Relaxed surfaces of LaCo2Si2 (I4/mmm)

Miller indices refer to the conventional cell with roughly a = 4.0 Å, c = 10.0 Å. A slab's termination, or an adsorbate's site, needn't be the most stable one. Unless it was free, the lattice is the bulk crystal's, which may come from another functional.

A (001) slab (8 Co, 4 La and 8 Si atoms), relaxed in r2SCAN:
20
Lattice="5.7514 0 0 0 5.6124 0 0 0 25.6912" pbc="T T F"
La 0 5.612 8.121
Si 0 2.805 9.28
Si 2.876 5.612 9.252
Co 1.458 1.413 10.346
Co 4.293 1.413 10.346
Co 1.458 4.198 10.346
Co 4.293 4.198 10.346
Si 0 -0.001 11.408
Si 2.876 2.806 11.46
La 2.876 0 12.849
La 0 2.806 12.843
Si 0 0.001 14.231
Si 2.876 2.807 14.283
Co 1.418 1.393 15.345
Co 4.334 1.393 15.345
Co 1.418 4.221 15.345
Co 4.334 4.221 15.345
Si 2.876 0.001 16.411
Si 0 2.807 16.44
La 2.876 2.807 17.571

A (001) slab with H2O added as an adsorbate (16 Co, 2 H, 8 La, 1 O and 16 Si atoms), relaxed in r2SCAN with the first 22 atoms held:
43
Lattice="5.7514 5.6124 0 -5.7514 5.6124 0 0 0 25.6912" pbc="T T F"
La 0 -0.001 6.871
La 0 5.612 6.871
Si 0 2.805 8.03
Si -2.876 5.612 8.002
Si 2.876 5.612 8.002
Si 0 8.418 8.03
Co -4.293 4.198 9.096
Co -1.458 4.198 9.096
Co 1.458 4.198 9.096
Co 4.293 4.198 9.096
Co -4.293 7.025 9.096
Co -1.458 7.025 9.096
Co 1.458 7.025 9.096
Co 4.293 7.025 9.096
Si 0 -0.001 10.158
Si -2.876 2.806 10.21
Si 2.876 2.806 10.21
Si 0 5.612 10.158
La 0 2.806 11.593
La -2.876 5.612 11.599
La 2.876 5.612 11.599
La 0 8.419 11.593
Si -2.87 2.81 13.032
Si 2.874 2.805 13.043
Si -0.001 5.612 12.985
Si 5.747 5.61 12.985
Co -1.415 1.396 14.098
Co 1.411 1.39 14.088
Co -4.328 4.224 14.094
Co -1.415 4.222 14.101
Co 1.416 4.218 14.099
Co -1.415 7.007 14.098
Co 1.422 7.007 14.084
Co -1.42 9.829 14.096
Si 0.006 2.806 15.191
Si -2.874 5.622 15.157
Si 2.869 5.622 15.151
Si 0.013 8.412 15.183
La 2.868 8.423 16.325
La 2.911 2.841 16.385
H 4.248 5.175 17.4
H -0.464 9.692 17.432
O -1.23 10.022 17.946

A (001) slab with NH3 added as an adsorbate (16 Co, 3 H, 8 La, 1 N and 16 Si atoms), relaxed in r2SCAN with the first 22 atoms held:
44
Lattice="5.7514 5.6124 0 -5.7514 5.6124 0 0 0 25.6912" pbc="T T F"
La 0 -0.001 6.871
La 0 5.612 6.871
Si 0 2.805 8.03
Si -2.876 5.612 8.002
Si 2.876 5.612 8.002
Si 0 8.418 8.03
Co -4.293 4.198 9.096
Co -1.458 4.198 9.096
Co 1.458 4.198 9.096
Co 4.293 4.198 9.096
Co -4.293 7.025 9.096
Co -1.458 7.025 9.096
Co 1.458 7.025 9.096
Co 4.293 7.025 9.096
Si 0 -0.001 10.158
Si -2.876 2.806 10.21
Si 2.876 2.806 10.21
Si 0 5.612 10.158
La 0 2.806 11.593
La -2.876 5.612 11.599
La 2.876 5.612 11.599
La 0 8.419 11.593
Si 2.876 2.806 13.041
Si -5.747 5.615 12.982
Si -0.005 5.615 12.982
Si 2.876 8.417 13.031
Co -1.417 1.392 14.096
Co 1.418 1.393 14.101
Co -1.416 4.215 14.095
Co 1.407 4.22 14.087
Co -1.418 7.005 14.101
Co 1.417 7.005 14.096
Co -1.407 9.833 14.087
Co 1.416 9.827 14.095
Si 2.876 5.599 15.145
Si 0.003 2.806 15.198
Si -2.876 5.604 15.155
Si -0.003 8.418 15.198
La 2.876 8.391 16.306
La -2.876 8.408 16.364
H -3.684 6.244 18.447
H -2.067 6.244 18.447
N -2.876 6.814 18.681
H -2.876 6.967 19.683

A (001) slab (12 Co, 6 La and 12 Si atoms), relaxed in r2SCAN:
30
Lattice="5.7514 0 0 0 5.6124 0 0 0 30.7168" pbc="T T F"
La 0 0.001 8.108
Si 2.876 0.001 9.232
Si 0 2.807 9.278
Co 1.463 1.414 10.336
Co 4.289 1.414 10.336
Co 1.463 4.2 10.336
Co 4.289 4.2 10.336
Si 0 0.001 11.391
Si 2.876 2.807 11.473
La 2.876 0.001 12.846
La 0 2.807 12.844
Si 0 0 14.292
Si 2.876 2.806 14.252
Co 1.445 1.403 15.358
Co 4.307 1.403 15.358
Co 1.445 4.209 15.358
Co 4.307 4.209 15.358
Si 0 2.806 16.425
Si 2.876 0 16.465
La 0 -0.001 17.872
La 2.876 2.806 17.871
Si 2.876 5.612 19.244
Si 0 2.805 19.326
Co 1.463 1.392 20.381
Co 4.289 1.392 20.381
Co 1.463 4.218 20.381
Co 4.289 4.218 20.381
Si 0 5.611 21.439
Si 2.876 2.805 21.485
La 0 2.805 22.609

A (001) slab (12 Co, 6 La and 12 Si atoms), relaxed in r2SCAN with the first 10 atoms held:
30
Lattice="5.7514 0 0 0 5.6124 0 0 0 29.2888" pbc="T T F"
La 2.876 0 12.846
La 0 2.806 12.846
Si 0 0 14.274
Si 2.876 2.806 14.274
Co 1.438 1.403 15.358
Co 4.314 1.403 15.358
Co 1.438 4.209 15.358
Co 4.314 4.209 15.358
Si 2.876 0 16.443
Si 0 2.806 16.443
La 0 0 8.065
La 2.876 2.806 8.065
Si 2.876 0 9.234
Si 0 2.806 9.234
Co 1.438 1.403 10.356
Co 4.314 1.403 10.356
Co 1.438 4.209 10.356
Co 4.314 4.209 10.356
Si 0 0 11.474
Si 2.876 2.806 11.474
La 0 0 17.867
La 2.876 2.806 17.867
Si 2.876 0 19.318
Si 0 2.806 19.318
Co 1.438 1.403 20.355
Co 4.314 1.403 20.355
Co 1.438 4.209 20.355
Co 4.314 4.209 20.355
Si 0 0 21.324
Si 2.876 2.806 21.324

A (103) slab (20 Co, 10 La and 20 Si atoms), relaxed in r2SCAN:
50
Lattice="8.036 0 0 1.8616 7.846 0 0 0 27.218" pbc="T T F"
Co 2.034 1.535 8.143
Co 6.052 1.535 8.143
La 1.982 4.824 8.426
La 6 4.824 8.426
Si 3.934 7.179 8.351
Si 7.952 7.179 8.351
Si 4.04 2.379 8.756
Si 8.058 2.379 8.756
Co 0.048 0.069 9.136
Co 4.066 0.069 9.136
Co 3.971 6.309 10.417
Co 7.989 6.309 10.417
Si 4.024 4.061 10.752
Si 8.042 4.061 10.752
La 2.062 1.621 11.081
La 6.08 1.621 11.081
Si 1.961 7.004 11.214
Si 5.979 7.004 11.214
Co 2.01 4.773 11.619
Co 6.028 4.773 11.619
Co 4.063 3.28 12.927
Co 8.081 3.28 12.927
Si 4.12 1.065 13.48
Si 8.138 1.065 13.48
La 4.018 6.438 13.609
La 8.036 6.438 13.609
Si 2.055 3.965 13.738
Si 6.073 3.965 13.738
Co 2.112 1.75 14.291
Co 6.13 1.75 14.291
Co 0.146 0.257 15.599
Co 4.164 0.257 15.599
Si 2.057 5.873 16.004
Si 6.075 5.873 16.004
La 4.112 3.409 16.137
La 8.13 3.409 16.137
Si 2.15 0.97 16.466
Si 6.168 0.97 16.466
Co 4.065 6.567 16.801
Co 8.083 6.567 16.801
Co 2.108 4.961 18.082
Co 6.126 4.961 18.082
Si 2.135 2.651 18.462
Si 6.153 2.651 18.462
La 0.175 0.206 18.792
La 4.193 0.206 18.792
Si 4.102 5.697 18.867
Si 8.12 5.697 18.867
Co 4.14 3.495 19.075
Co 8.158 3.495 19.075

A (105) slab (24 Co, 12 La and 24 Si atoms, net moment 1 μB), relaxed in r2SCAN:
60
Lattice="8.036 0 0 -2.2546 11.2294 0 0 0 26.4261" pbc="T T F"
La -0.009 0.136 8.04
Si 1.979 2.39 8.347
Si 5.921 2.38 8.321
Co 5.939 4.568 8.549
Co 1.917 4.569 8.566
Co -0.088 2.92 9.197
Co 3.955 2.917 9.259
Si -0.089 5.254 9.348
Si 3.928 5.24 9.355
La 1.873 7.704 9.621
La 5.902 7.673 9.673
Si -0.198 10.051 9.938
Si 3.831 10.051 9.974
Co 2.021 1.087 10.132
Co 5.993 1.096 10.114
Co 1.808 10.562 10.933
Co 5.83 10.554 10.946
Si -0.012 1.588 11.035
Si 4.009 1.597 11.075
La 1.952 4.03 11.473
La 5.98 4.032 11.475
Si -0.081 6.456 11.742
Si 3.928 6.451 11.743
Co -0.128 8.74 11.824
Co 3.883 8.732 11.834
Co 1.924 6.94 12.739
Co 5.94 6.937 12.742
Si 1.873 9.225 12.778
Si 5.894 9.22 12.789
La 6.09 0.448 13.211
La 2.044 0.458 13.215
Si -0.015 2.916 13.638
Si 4.007 2.911 13.648
Co -0.06 5.199 13.684
Co 3.956 5.195 13.687
Co 1.997 3.404 14.592
Co 6.008 3.396 14.602
Si 1.951 5.685 14.683
Si 5.961 5.68 14.684
La -0.101 8.103 14.951
La 3.927 8.105 14.953
Si 1.871 10.538 15.351
Si 5.892 10.548 15.391
Co 0.049 1.582 15.48
Co 4.071 1.574 15.494
Co -0.113 11.04 16.312
Co 3.859 11.048 16.294
Si 2.049 2.085 16.452
Si 6.078 2.085 16.488
La 4.007 4.431 16.805
La -0.022 4.463 16.753
Si 1.952 6.895 17.072
Si 5.969 6.882 17.079
Co 1.925 9.219 17.167
Co 5.967 9.216 17.229
Co -0.059 7.568 17.877
Co 3.962 7.566 17.86
Si 3.901 9.746 18.08
Si -0.041 9.756 18.105
La 0.108 0.771 18.386

A (102) slab (28 Co, 14 La and 28 Si atoms), relaxed in r2SCAN:
70
Lattice="8.036 0 0 -0.1965 12.8673 0 0 0 26.4077" pbc="T T F"
Si 0.081 5.275 7.935
Si 4.099 5.275 7.935
La 2.114 2.908 8.528
La 6.132 2.908 8.528
Co 2.086 5.693 8.728
Co 6.104 5.693 8.728
Co 1.923 12.461 8.846
Co 5.941 12.461 8.846
Si 0.112 0.516 9.332
Si 4.13 0.516 9.332
Si 1.946 10.332 9.417
Si 5.964 10.332 9.417
La 0.013 7.838 9.766
La 4.031 7.838 9.766
Co -0.074 11.165 10.038
Co 3.944 11.165 10.038
Co 0.078 4.637 10.2
Co 4.096 4.637 10.2
Si 2.09 5.485 10.896
Si 6.108 5.485 10.896
Si 0.104 2.515 10.991
Si 4.122 2.515 10.991
Co 2.015 9.747 11.569
Co 6.033 9.747 11.569
La 2.155 0.165 11.737
La 6.173 0.165 11.737
Co 2.105 3.362 11.707
Co 6.123 3.362 11.707
Si 0.004 10.56 12.204
Si 4.023 10.56 12.204
Si 2.086 7.639 12.422
Si 6.104 7.639 12.422
Co 0.078 8.498 13.128
Co 4.096 8.498 13.128
La 0.098 5.344 13.204
La 4.116 5.344 13.204
Co 0.119 2.189 13.279
Co 4.137 2.189 13.279
Si 2.128 3.048 13.986
Si 6.146 3.048 13.986
Si 0.192 0.127 14.204
Si 4.21 0.127 14.204
Co 2.11 7.325 14.701
Co 6.128 7.325 14.701
La 2.059 10.522 14.67
La 6.077 10.522 14.67
Co 2.199 0.94 14.839
Co 6.217 0.94 14.839
Si 0.093 8.172 15.417
Si 4.111 8.172 15.417
Si 2.125 5.202 15.512
Si 6.143 5.202 15.512
Co 0.119 6.05 16.208
Co 4.137 6.05 16.208
Co 0.074 12.389 16.37
Co 4.092 12.389 16.37
La 0.184 2.85 16.642
La 4.202 2.85 16.642
Si 2.268 0.356 16.991
Si 6.286 0.356 16.991
Si 0.084 10.171 17.076
Si 4.102 10.171 17.076
Co 2.095 11.093 17.561
Co 6.113 11.093 17.561
Co 2.129 4.994 17.68
Co 6.147 4.994 17.68
La 2.101 7.78 17.88
La 6.119 7.78 17.88
Si 0.115 5.412 18.472
Si 4.133 5.412 18.472
